Relaxed structures: P21/m ZrSe3(101) on I-4 ZnIn2Se4(100)

3 cells of ZrSe3(101) on 2 of ZnIn2Se4(100), with [010] along [010]; the film is strained by +1.1% and −0.2% in the plane and −0.1% along its normal. The learned potential PET-MAD placed the film on the substrate, for up to three pairs of terminations. DFT then relaxed up to 6 Å on each side of the interface, with the rest of the substrate held and the rest of the film rigid, and the same atoms of each slab alone.

The interface (32 In, 154 Se, 16 Zn and 30 Zr atoms), relaxed in r2SCAN+rVV10:
232
Lattice="11.4088 0 0 0 11.5475 0 0 0 60.48" pbc="T T F"
Se 1.536 7.035 7.708
Se 7.24 7.035 7.708
Se 4.326 10.201 7.66
Se 10.03 10.201 7.66
In 0.022 8.534 9.024
In 5.726 8.534 9.024
Zn 2.514 6.176 9.618
Zn 8.219 6.176 9.618
In 3.219 11.057 9.708
In 8.924 11.057 9.708
Se 1.354 4.264 10.583
Se 7.059 4.264 10.583
Se 4.468 1.53 10.705
Se 10.172 1.53 10.705
Se 4.177 7.357 10.856
Se 9.881 7.357 10.856
Se 1.326 9.952 10.954
Se 7.03 9.952 10.954
Zn 0.011 0.024 12.241
Zn 5.715 0.024 12.241
In 2.836 2.9 12.224
In 8.541 2.9 12.224
In 5.69 5.774 12.228
In 11.394 5.774 12.228
Se 4.202 10.03 13.455
Se 9.907 10.03 13.455
Se 1.624 7.292 13.576
Se 7.328 7.292 13.576
Se 1.229 1.518 13.728
Se 6.933 1.518 13.728
Se 4.354 4.256 13.849
Se 10.059 4.256 13.849
In 2.852 0 15.078
In 8.557 0 15.078
Zn 2.852 5.774 15.078
Zn 8.557 5.774 15.078
In 0 8.661 15.078
In 5.704 8.661 15.078
Se 1.35 4.256 16.307
Se 7.054 4.256 16.307
Se 4.476 1.518 16.428
Se 10.18 1.518 16.428
Se 4.081 7.292 16.58
Se 9.785 7.292 16.58
Se 1.502 10.03 16.702
Se 7.207 10.03 16.702
Zn 0 0 17.93
Zn 5.704 0 17.93
In 2.852 2.887 17.93
In 8.557 2.887 17.93
In 0 5.774 17.93
In 5.704 5.774 17.93
Se 4.202 10.03 19.159
Se 9.907 10.03 19.159
Se 1.624 7.292 19.28
Se 7.328 7.292 19.28
Se 1.229 1.518 19.432
Se 6.933 1.518 19.432
Se 4.354 4.256 19.554
Se 10.059 4.256 19.554
In 2.852 0 20.782
In 8.557 0 20.782
Zn 2.852 5.774 20.782
Zn 8.557 5.774 20.782
In 0 8.661 20.782
In 5.704 8.661 20.782
Se 1.35 4.256 22.011
Se 7.054 4.256 22.011
Se 4.476 1.518 22.133
Se 10.18 1.518 22.133
Se 4.081 7.292 22.285
Se 9.785 7.292 22.285
Se 1.502 10.03 22.406
Se 7.207 10.03 22.406
Zn 0 0 23.635
Zn 5.704 0 23.635
In 2.852 2.887 23.635
In 8.557 2.887 23.635
In 0 5.774 23.635
In 5.704 5.774 23.635
Se 4.202 10.03 24.863
Se 9.907 10.03 24.863
Se 1.624 7.292 24.985
Se 7.328 7.292 24.985
Se 1.203 1.521 25.132
Se 6.922 1.522 25.133
Se 4.382 4.266 25.253
Se 9.997 4.312 25.274
In 2.789 11.469 26.448
Zn 2.919 5.809 26.474
In 11.389 8.629 26.488
In 5.705 8.669 26.492
In 8.516 11.504 26.459
Zn 8.601 5.893 26.597
Se 1.246 4.438 27.545
Se 4.322 1.614 27.61
Se 10.034 1.552 27.781
Se 7.074 4.531 27.943
Se 4.023 7.391 28.033
Se 1.441 10.001 28.128
Se 9.861 7.376 28.184
Se 7.12 10.091 28.157
Zn 5.916 0.521 29.001
Zn 0.074 0.226 29.12
In 2.386 2.675 29.07
In 8.505 2.959 29.46
In 5.387 5.753 29.513
In 0.191 5.864 29.481
Se 10.665 3.772 30.622
Se 3.923 3.97 30.589
Se 1.549 0.992 30.761
Se 7.02 1.457 30.842
Se 3.35 9.475 31.692
Se 10.871 9.488 31.666
Se 1.356 6.508 31.846
Se 7.124 9.495 31.776
Se 8.931 6.484 32.07
Se 5.336 6.567 32.078
Se 1.448 2.885 33.074
Zr 3.372 4.888 33.141
Se 5.389 3.002 33.245
Zr 10.873 4.892 33.199
Se 8.952 2.95 33.308
Zr 7.187 5.056 33.474
Se 3.309 10.921 33.545
Se 10.903 10.906 33.541
Zr 1.403 8.925 33.573
Zr 9.012 8.877 33.656
Zr 5.22 8.954 33.662
Se 7.143 10.895 33.663
Se 3.295 7.32 34.724
Se 10.955 7.323 34.78
Se 7.108 7.37 34.909
Se 1.442 4.358 34.989
Se 9.111 4.287 35.238
Se 5.124 4.353 35.174
Se 3.315 1.201 36.208
Se 7.117 1.199 36.209
Se 10.928 1.194 36.21
Se 1.417 9.726 36.4
Se 5.202 9.735 36.43
Se 9.031 9.73 36.43
Se 1.413 6.135 37.527
Se 5.216 6.135 37.527
Se 9.019 6.135 37.527
Zr 3.314 8.118 37.588
Zr 7.117 8.118 37.588
Zr 10.92 8.118 37.588
Zr 1.418 0.547 38.086
Zr 5.221 0.547 38.086
Zr 9.024 0.547 38.086
Se 3.329 2.527 38.153
Se 7.131 2.527 38.153
Se 10.934 2.527 38.153
Se 3.318 10.481 39.232
Se 7.12 10.481 39.232
Se 10.923 10.481 39.232
Se 1.417 7.428 39.487
Se 5.22 7.428 39.487
Se 9.023 7.428 39.487
Se 3.307 4.348 40.618
Se 7.11 4.348 40.618
Se 10.913 4.348 40.618
Se 1.418 1.292 40.872
Se 5.221 1.292 40.872
Se 9.024 1.292 40.872
Se 1.413 9.245 41.955
Se 5.216 9.245 41.955
Se 9.019 9.245 41.955
Zr 3.314 11.227 42.016
Zr 7.117 11.227 42.016
Zr 10.92 11.227 42.016
Zr 1.418 3.657 42.514
Zr 5.221 3.657 42.514
Zr 9.024 3.657 42.514
Se 3.329 5.637 42.581
Se 7.131 5.637 42.581
Se 10.934 5.637 42.581
Se 3.318 2.044 43.66
Se 7.12 2.044 43.66
Se 10.923 2.044 43.66
Se 1.417 10.538 43.914
Se 5.22 10.538 43.914
Se 9.023 10.538 43.914
Se 3.307 7.457 45.046
Se 7.11 7.457 45.046
Se 10.913 7.457 45.046
Se 1.418 4.402 45.3
Se 5.221 4.402 45.3
Se 9.024 4.402 45.3
Se 1.413 0.807 46.383
Se 5.216 0.807 46.383
Se 9.019 0.807 46.383
Zr 3.314 2.79 46.444
Zr 7.117 2.79 46.444
Zr 10.92 2.79 46.444
Zr 1.418 6.767 46.942
Zr 5.221 6.767 46.942
Zr 9.024 6.767 46.942
Se 3.329 8.746 47.009
Se 7.131 8.746 47.009
Se 10.934 8.746 47.009
Se 3.32 5.148 48.092
Se 7.122 5.148 48.092
Se 10.925 5.148 48.092
Se 1.417 2.13 48.319
Se 5.22 2.13 48.319
Se 9.023 2.13 48.319
Se 3.315 10.648 49.531
Se 7.118 10.648 49.531
Se 10.921 10.648 49.531
Se 1.42 7.499 49.692
Se 5.222 7.499 49.692
Se 9.025 7.499 49.692
Se 1.415 3.93 50.94
Se 5.218 3.93 50.94
Se 9.021 3.93 50.94
Zr 3.316 5.939 50.918
Zr 7.119 5.939 50.918
Zr 10.922 5.939 50.918
Zr 1.414 9.714 51.299
Zr 5.216 9.714 51.299
Zr 9.02 9.714 51.299
Se 3.313 0.196 51.616
Se 7.116 0.196 51.616
Se 10.919 0.196 51.616
Se 3.318 8.308 52.562
Se 7.121 8.308 52.562
Se 10.924 8.308 52.562
Se 1.419 5.344 52.813
Se 5.222 5.344 52.813
Se 9.025 5.344 52.813

The strained slab of P21/m ZrSe3(101) alone (90 Se and 30 Zr atoms), relaxed in r2SCAN+rVV10:
120
Lattice="11.4088 0 0 0 11.5475 0 0 0 34.56" pbc="T T F"
Se 3.312 9.525 6.748
Se 7.115 9.525 6.748
Se 10.918 9.525 6.748
Se 1.411 6.611 6.983
Se 5.214 6.612 6.983
Se 9.017 6.611 6.983
Se 1.41 3.171 7.91
Se 5.213 3.171 7.91
Se 9.015 3.171 7.91
Zr 3.312 5.195 8.243
Zr 7.115 5.195 8.243
Zr 10.917 5.195 8.243
Zr 1.412 8.949 8.644
Zr 5.215 8.949 8.644
Zr 9.018 8.949 8.644
Se 3.313 10.952 8.614
Se 7.116 10.952 8.614
Se 10.919 10.952 8.614
Se 3.313 7.388 9.871
Se 7.116 7.388 9.871
Se 10.919 7.388 9.871
Se 1.411 4.241 10.006
Se 5.214 4.241 10.006
Se 9.017 4.241 10.006
Se 3.313 1.213 11.221
Se 7.116 1.213 11.221
Se 10.919 1.213 11.221
Se 1.411 9.748 11.448
Se 5.215 9.748 11.448
Se 9.017 9.748 11.448
Se 1.41 6.145 12.541
Se 5.213 6.145 12.541
Se 9.016 6.145 12.541
Zr 3.312 8.127 12.602
Zr 7.114 8.127 12.602
Zr 10.917 8.127 12.602
Zr 1.415 0.557 13.1
Zr 5.218 0.557 13.1
Zr 9.021 0.557 13.1
Se 3.326 2.536 13.167
Se 7.129 2.536 13.167
Se 10.932 2.536 13.167
Se 3.315 10.491 14.246
Se 7.118 10.491 14.246
Se 10.921 10.491 14.246
Se 1.414 7.437 14.5
Se 5.217 7.437 14.5
Se 9.02 7.437 14.5
Se 3.304 4.357 15.632
Se 7.107 4.357 15.632
Se 10.91 4.357 15.632
Se 1.415 1.302 15.886
Se 5.218 1.302 15.886
Se 9.021 1.302 15.886
Se 1.41 9.255 16.969
Se 5.213 9.255 16.969
Se 9.016 9.255 16.969
Zr 3.312 11.237 17.03
Zr 7.114 11.237 17.03
Zr 10.917 11.237 17.03
Zr 1.415 3.667 17.528
Zr 5.218 3.667 17.528
Zr 9.021 3.667 17.528
Se 3.326 5.646 17.595
Se 7.129 5.646 17.595
Se 10.932 5.646 17.595
Se 3.315 2.053 18.674
Se 7.118 2.053 18.674
Se 10.921 2.053 18.674
Se 1.414 10.547 18.928
Se 5.217 10.547 18.928
Se 9.02 10.547 18.928
Se 3.304 7.467 20.06
Se 7.107 7.467 20.06
Se 10.91 7.467 20.06
Se 1.415 4.411 20.314
Se 5.218 4.411 20.314
Se 9.021 4.411 20.314
Se 1.41 0.817 21.397
Se 5.213 0.817 21.397
Se 9.016 0.817 21.397
Zr 3.312 2.799 21.458
Zr 7.114 2.799 21.458
Zr 10.917 2.799 21.458
Zr 1.415 6.776 21.956
Zr 5.218 6.776 21.956
Zr 9.021 6.776 21.956
Se 3.326 8.756 22.023
Se 7.129 8.756 22.023
Se 10.932 8.756 22.023
Se 3.317 5.157 23.106
Se 7.12 5.157 23.106
Se 10.922 5.157 23.106
Se 1.415 2.139 23.333
Se 5.218 2.139 23.333
Se 9.02 2.139 23.333
Se 3.312 10.657 24.545
Se 7.115 10.657 24.545
Se 10.918 10.657 24.545
Se 1.417 7.509 24.705
Se 5.22 7.509 24.705
Se 9.023 7.509 24.705
Zr 3.313 5.948 25.932
Zr 7.116 5.948 25.932
Zr 10.919 5.948 25.932
Se 1.412 3.94 25.953
Se 5.215 3.94 25.953
Se 9.018 3.94 25.953
Zr 1.411 9.724 26.312
Zr 5.214 9.724 26.312
Zr 9.017 9.724 26.312
Se 3.31 0.205 26.63
Se 7.113 0.205 26.63
Se 10.916 0.205 26.63
Se 3.315 8.318 27.575
Se 7.118 8.318 27.575
Se 10.921 8.318 27.575
Se 1.417 5.354 27.826
Se 5.22 5.354 27.826
Se 9.023 5.354 27.826

The interface (32 In, 154 Se, 16 Zn and 30 Zr atoms), relaxed in r2SCAN+rVV10:
232
Lattice="11.4088 0 0 0 11.5475 0 0 0 64" pbc="T T F"
Se 1.536 7.035 7.808
Se 7.24 7.035 7.808
Se 4.326 10.201 7.76
Se 10.03 10.201 7.76
In 0.022 8.534 9.124
In 5.726 8.534 9.124
Zn 2.514 6.176 9.717
Zn 8.219 6.176 9.717
In 3.219 11.057 9.808
In 8.924 11.057 9.808
Se 1.354 4.264 10.683
Se 7.059 4.264 10.683
Se 4.468 1.53 10.805
Se 10.172 1.53 10.805
Se 4.177 7.357 10.956
Se 9.881 7.357 10.956
Se 1.326 9.952 11.054
Se 7.03 9.952 11.054
Zn 0.011 0.024 12.341
Zn 5.715 0.024 12.341
In 2.836 2.9 12.324
In 8.541 2.9 12.324
In 5.69 5.774 12.328
In 11.394 5.774 12.328
Se 4.202 10.03 13.555
Se 9.907 10.03 13.555
Se 1.624 7.292 13.676
Se 7.328 7.292 13.676
Se 1.229 1.518 13.828
Se 6.933 1.518 13.828
Se 4.354 4.256 13.949
Se 10.059 4.256 13.949
In 2.852 0 15.178
In 8.557 0 15.178
Zn 2.852 5.774 15.178
Zn 8.557 5.774 15.178
In 0 8.661 15.178
In 5.704 8.661 15.178
Se 1.35 4.256 16.407
Se 7.054 4.256 16.407
Se 4.476 1.518 16.528
Se 10.18 1.518 16.528
Se 4.081 7.292 16.68
Se 9.785 7.292 16.68
Se 1.502 10.03 16.802
Se 7.207 10.03 16.802
Zn 0 0 18.03
Zn 5.704 0 18.03
In 2.852 2.887 18.03
In 8.557 2.887 18.03
In 0 5.774 18.03
In 5.704 5.774 18.03
Se 4.202 10.03 19.259
Se 9.907 10.03 19.259
Se 1.624 7.292 19.38
Se 7.328 7.292 19.38
Se 1.229 1.518 19.532
Se 6.933 1.518 19.532
Se 4.354 4.256 19.654
Se 10.059 4.256 19.654
In 2.852 0 20.883
In 8.557 0 20.883
Zn 2.852 5.774 20.883
Zn 8.557 5.774 20.883
In 0 8.661 20.883
In 5.704 8.661 20.883
Se 1.35 4.256 22.111
Se 7.054 4.256 22.111
Se 4.476 1.518 22.233
Se 10.18 1.518 22.233
Se 4.081 7.292 22.385
Se 9.785 7.292 22.385
Se 1.502 10.03 22.506
Se 7.207 10.03 22.506
Zn 0 0 23.735
Zn 5.704 0 23.735
In 2.852 2.887 23.735
In 8.557 2.887 23.735
In 0 5.774 23.735
In 5.704 5.774 23.735
Se 4.202 10.03 24.963
Se 9.907 10.03 24.963
Se 1.624 7.292 25.085
Se 7.328 7.292 25.085
Se 1.2 1.542 25.221
Se 6.931 1.533 25.231
Se 4.343 4.279 25.365
Se 10.041 4.28 25.371
In 2.885 0.06 26.531
In 8.586 0.032 26.563
Zn 2.818 5.792 26.613
Zn 8.532 5.804 26.625
In 5.675 8.636 26.57
In 11.404 8.65 26.596
Se 4.438 1.597 27.895
Se 1.515 4.179 27.932
Se 7.241 4.216 28.005
Se 10.036 1.553 28.09
Se 4.071 7.307 28.137
Se 7.198 10.035 28.115
Se 1.541 10.07 28.128
Se 9.813 7.284 28.166
Zn 5.913 0.224 29.215
Zn 0.393 0.39 29.202
In 11.054 5.277 29.247
In 5.373 5.379 29.259
In 2.952 2.757 29.777
In 8.482 2.707 29.948
Se 4.431 10.005 30.983
Se 1.511 1.163 31.106
Se 6.72 1.309 31.133
Se 0.655 9.255 31.119
Se 8.349 9.596 31.132
Se 4.191 4.457 31.236
Se 9.989 4.301 31.281
Se 4.592 8.11 32.384
Se 8.287 7.91 32.775
Se 0.788 7.865 32.999
Zr 2.553 10.008 33.027
Zr 6.45 10.083 33.037
Zr 10.214 9.809 33.182
Se 8.408 0.003 34.097
Se 4.485 0.056 34.056
Se 0.652 11.521 34.068
Se 4.502 6.111 35.335
Se 0.687 5.95 35.373
Se 8.31 6.045 35.36
Se 2.638 9.046 35.634
Se 6.393 9.06 35.618
Se 10.202 8.979 35.734
Se 2.594 1.122 36.731
Se 6.416 1.133 36.738
Se 10.223 1.112 36.734
Zr 0.71 10.659 36.779
Zr 4.512 10.703 36.761
Zr 8.311 10.68 36.779
Se 4.513 4.661 37.188
Se 8.296 4.648 37.251
Se 0.727 4.658 37.333
Zr 10.21 6.628 37.288
Zr 2.608 6.664 37.261
Zr 6.406 6.673 37.258
Se 0.704 8.273 38.404
Se 4.507 8.273 38.404
Se 8.31 8.273 38.404
Se 2.607 11.327 38.658
Se 6.41 11.327 38.658
Se 10.213 11.327 38.658
Se 0.694 2.86 39.79
Se 4.497 2.86 39.79
Se 8.3 2.86 39.79
Se 2.608 5.915 40.044
Se 6.411 5.915 40.044
Se 10.214 5.915 40.044
Se 2.603 9.51 41.127
Se 6.406 9.51 41.127
Se 10.209 9.51 41.127
Zr 0.701 7.527 41.188
Zr 4.504 7.527 41.188
Zr 8.307 7.527 41.188
Zr 2.608 3.55 41.686
Zr 6.411 3.55 41.686
Zr 10.213 3.55 41.686
Se 0.715 1.571 41.753
Se 4.518 1.571 41.753
Se 8.321 1.571 41.753
Se 0.704 5.163 42.832
Se 4.507 5.163 42.832
Se 8.31 5.163 42.832
Se 2.607 8.217 43.086
Se 6.41 8.217 43.086
Se 10.213 8.217 43.086
Se 0.694 11.297 44.218
Se 4.497 11.297 44.218
Se 8.3 11.297 44.218
Se 2.608 2.805 44.472
Se 6.411 2.805 44.472
Se 10.214 2.805 44.472
Zr 0.701 4.417 45.616
Zr 4.504 4.417 45.616
Zr 8.307 4.417 45.616
Se 2.603 6.4 45.555
Se 6.406 6.4 45.555
Se 10.209 6.4 45.555
Zr 2.608 0.44 46.114
Zr 6.411 0.44 46.114
Zr 10.213 0.44 46.114
Se 0.715 10.008 46.181
Se 4.518 10.008 46.181
Se 8.321 10.008 46.181
Se 0.704 2.054 47.26
Se 4.507 2.054 47.26
Se 8.31 2.054 47.26
Se 2.607 5.107 47.514
Se 6.41 5.107 47.514
Se 10.213 5.107 47.514
Se 0.694 8.187 48.646
Se 4.497 8.187 48.646
Se 8.3 8.187 48.646
Se 2.608 11.243 48.899
Se 6.411 11.243 48.899
Se 10.214 11.243 48.899
Zr 0.7 1.311 50.033
Zr 4.503 1.311 50.033
Zr 8.305 1.311 50.033
Se 2.606 3.32 50.074
Se 6.409 3.32 50.074
Se 10.211 3.32 50.074
Zr 2.603 8.816 50.535
Zr 6.406 8.816 50.535
Zr 10.209 8.816 50.535
Se 0.706 6.829 50.559
Se 4.509 6.829 50.559
Se 8.312 6.829 50.559
Se 0.703 10.478 51.625
Se 4.506 10.478 51.625
Se 8.309 10.478 51.625
Se 2.604 1.912 51.944
Se 6.407 1.912 51.944
Se 10.21 1.912 51.944
Se 2.606 7.971 53.267
Se 6.409 7.971 53.267
Se 10.212 7.971 53.267
Zr 0.702 9.607 54.216
Zr 4.505 9.607 54.216
Zr 8.308 9.607 54.216
Se 2.604 0.03 54.619
Se 6.407 0.03 54.619
Se 10.21 0.03 54.619
Se 2.607 9.864 56.238
Se 6.41 9.864 56.238
Se 10.213 9.864 56.238

The strained slab of P21/m ZrSe3(101) alone (90 Se and 30 Zr atoms), relaxed in r2SCAN+rVV10:
120
Lattice="11.4088 0 0 0 11.5475 0 0 0 38.4" pbc="T T F"
Se 0.706 9.615 6.619
Se 4.509 9.623 6.619
Se 8.312 9.621 6.619
Se 0.705 7.911 8.238
Se 4.508 7.913 8.232
Se 8.31 7.913 8.233
Zr 2.607 9.885 8.646
Zr 6.41 9.886 8.647
Zr 10.213 9.885 8.646
Se 0.705 11.524 9.592
Se 4.508 11.523 9.594
Se 8.311 11.523 9.593
Se 0.704 6.042 10.912
Se 4.507 6.044 10.912
Se 8.31 6.044 10.912
Se 2.607 8.99 11.222
Se 6.409 8.99 11.221
Se 10.212 8.99 11.222
Se 2.605 1.093 12.274
Se 6.408 1.093 12.274
Se 10.211 1.093 12.274
Zr 0.705 10.657 12.312
Zr 4.508 10.658 12.312
Zr 8.31 10.658 12.312
Se 0.707 4.629 12.788
Se 4.51 4.628 12.786
Se 8.313 4.628 12.786
Zr 2.607 6.633 12.822
Zr 6.41 6.633 12.822
Zr 10.213 6.633 12.822
Se 0.705 8.252 13.951
Se 4.508 8.252 13.951
Se 8.311 8.252 13.951
Se 2.607 11.305 14.205
Se 6.41 11.305 14.205
Se 10.213 11.305 14.205
Se 0.694 2.838 15.337
Se 4.497 2.838 15.337
Se 8.3 2.838 15.337
Se 2.608 5.894 15.591
Se 6.411 5.894 15.591
Se 10.214 5.894 15.591
Zr 0.702 7.506 16.735
Zr 4.505 7.506 16.735
Zr 8.308 7.506 16.735
Se 2.603 9.488 16.674
Se 6.406 9.488 16.674
Se 10.209 9.488 16.674
Zr 2.608 3.528 17.233
Zr 6.411 3.528 17.233
Zr 10.214 3.528 17.233
Se 0.716 1.549 17.3
Se 4.519 1.549 17.3
Se 8.322 1.549 17.3
Se 0.705 5.142 18.379
Se 4.508 5.142 18.379
Se 8.311 5.142 18.379
Se 2.607 8.195 18.633
Se 6.41 8.195 18.633
Se 10.213 8.195 18.633
Se 0.694 11.276 19.765
Se 4.497 11.276 19.765
Se 8.3 11.276 19.765
Se 2.608 2.784 20.019
Se 6.411 2.784 20.019
Se 10.214 2.784 20.019
Se 2.603 6.378 21.102
Se 6.406 6.378 21.102
Se 10.209 6.378 21.102
Zr 0.702 4.396 21.163
Zr 4.505 4.396 21.163
Zr 8.308 4.396 21.163
Zr 2.608 0.419 21.661
Zr 6.411 0.419 21.661
Zr 10.214 0.419 21.661
Se 0.716 9.987 21.728
Se 4.519 9.987 21.728
Se 8.322 9.987 21.728
Se 0.705 2.032 22.807
Se 4.508 2.032 22.807
Se 8.311 2.032 22.807
Se 2.607 5.086 23.061
Se 6.41 5.086 23.061
Se 10.213 5.086 23.061
Se 0.694 8.166 24.193
Se 4.497 8.166 24.193
Se 8.3 8.166 24.193
Se 2.608 11.222 24.447
Se 6.411 11.222 24.447
Se 10.214 11.222 24.447
Zr 0.7 1.289 25.581
Zr 4.503 1.289 25.581
Zr 8.306 1.289 25.581
Se 2.606 3.298 25.621
Se 6.409 3.298 25.621
Se 10.212 3.298 25.621
Se 0.707 6.807 26.106
Se 4.51 6.807 26.106
Se 8.313 6.807 26.106
Zr 2.603 8.794 26.083
Zr 6.406 8.794 26.083
Zr 10.209 8.794 26.083
Se 0.704 10.456 27.172
Se 4.506 10.456 27.172
Se 8.309 10.456 27.172
Se 2.604 1.891 27.491
Se 6.407 1.891 27.491
Se 10.21 1.891 27.491
Se 2.607 7.949 28.814
Se 6.41 7.949 28.814
Se 10.213 7.949 28.814
Zr 0.703 9.585 29.763
Zr 4.505 9.585 29.763
Zr 8.309 9.585 29.763
Se 2.604 0.008 30.166
Se 6.407 0.008 30.166
Se 10.21 0.008 30.166
Se 2.607 9.843 31.785
Se 6.41 9.843 31.785
Se 10.213 9.843 31.785
